Relaxed point defects in SrAl2SSeTe2 (R3m)

Each is one defect in a periodic cell, named by the atoms that it adds and removes. Nearby atoms may have rearranged, and its site needn't be the most stable one. Unless it was free, the lattice is the bulk crystal's, which may come from another functional.

Al in place of one Sr atom (Al33S16Se16Sr15Te32, charge +1), relaxed in r2SCAN+rVV10:
112
Lattice="8.4592 -4.8839 -13.7392 0 9.7678 -13.7392 8.4592 4.8839 13.7392" pbc="T T T"
Al 8.467 2.561 -23.943
Al 6.447 6.044 -23.942
Al 10.474 6.051 -23.941
Te 8.463 4.886 -22.615
Te 8.45 2.441 -18.992
Te 6.341 6.108 -18.996
Te 10.571 6.101 -18.995
Al 8.455 4.885 -17.828
Se 6.365 1.174 -15.522
Se 10.549 1.202 -15.52
Se 4.228 4.917 -15.521
Se 8.46 4.886 -15.549
Se 12.719 4.925 -15.523
Se 10.605 8.536 -15.521
Se 6.295 8.555 -15.522
Se 8.453 -2.734 -15.306
Se 1.865 8.699 -15.307
Se 15.058 8.687 -15.308
Sr 8.447 2.461 -13.765
Sr 6.368 6.108 -13.764
Sr 10.565 6.086 -13.764
Sr 10.555 -1.22 -13.741
Sr 2.127 6.122 -13.742
Sr 12.698 9.75 -13.741
S 8.43 0.019 -12.195
S 10.573 3.649 -12.16
S 6.332 3.672 -12.159
S 4.26 7.344 -12.196
S 8.473 7.334 -12.158
S 12.689 7.292 -12.195
Al 4.21 -0.004 -10.023
Al 8.453 0.016 -10.036
Al 12.706 0.001 -10.022
Al 14.822 3.649 -10.023
Al 2.108 3.653 -10.023
Al 6.341 3.665 -9.999
Al 10.578 3.659 -10
Al 4.25 7.329 -10.038
Al 8.466 7.332 -9.998
Al 12.685 7.312 -10.036
Al 6.354 11.013 -10.023
Al 10.571 11.003 -10.021
Te 6.347 -1.303 -8.97
Te 10.566 -1.296 -8.972
Te 14.881 6.148 -8.969
Te 2.059 6.155 -8.973
Te 4.162 9.811 -8.968
Te 12.765 9.799 -8.972
Te 4.223 2.438 -8.839
Te 8.459 2.436 -8.837
Te 12.702 2.44 -8.84
Te 6.342 6.113 -8.838
Te 10.587 6.107 -8.837
Te 8.461 9.78 -8.837
Te 6.327 3.659 -5.255
Te 10.578 3.652 -5.254
Te 4.211 7.332 -5.25
Te 8.458 7.338 -5.254
Te 8.454 -0.015 -5.249
Te 12.697 7.332 -5.249
Te 4.164 -0.021 -5.14
Te 12.742 -0.033 -5.143
Te 2.051 3.626 -5.141
Te 14.845 3.618 -5.139
Te 6.353 11.05 -5.14
Te 10.57 11.056 -5.142
Al 6.34 -1.23 -4.064
Al 10.566 -1.239 -4.063
Al 8.451 2.437 -4.093
Al 2.096 6.115 -4.063
Al 6.338 6.109 -4.093
Al 10.576 6.103 -4.093
Al 14.807 6.109 -4.063
Al 4.217 9.77 -4.064
Al 12.703 9.773 -4.063
Al 12.67 2.438 -4.042
Al 4.229 2.454 -4.044
Al 8.465 9.756 -4.044
Se 8.446 2.427 -1.814
Se 12.678 2.414 -1.763
Se 4.213 2.468 -1.764
Se 6.34 6.127 -1.814
Se 10.595 6.102 -1.814
Se 8.491 9.774 -1.765
Sr 6.357 3.685 -0.05
Sr 4.217 0.028 -0.01
Sr 8.457 -0.005 -0.036
Sr 14.789 3.638 -0.01
Sr 10.552 3.663 -0.05
Sr 4.227 7.332 -0.036
Sr 8.472 7.308 -0.05
Sr 12.697 7.327 -0.037
Sr 6.374 10.989 -0.013
S 1.785 1.044 1.336
S 15.124 1.023 1.334
S 8.47 12.586 1.333
S 6.338 1.249 1.556
S 10.589 1.23 1.557
S 4.229 4.868 1.556
S 8.46 4.886 1.573
S 12.67 4.866 1.555
S 6.37 8.542 1.555
S 10.561 8.558 1.556
Al 8.462 4.886 3.733
Te 6.347 3.669 4.908
Te 10.574 3.663 4.908
Te 8.465 7.325 4.908
Te 8.455 4.884 8.573
Al 6.406 3.696 9.84
Al 10.507 3.702 9.841
Al 8.45 7.25 9.842
Al 8.459 4.885 13.672
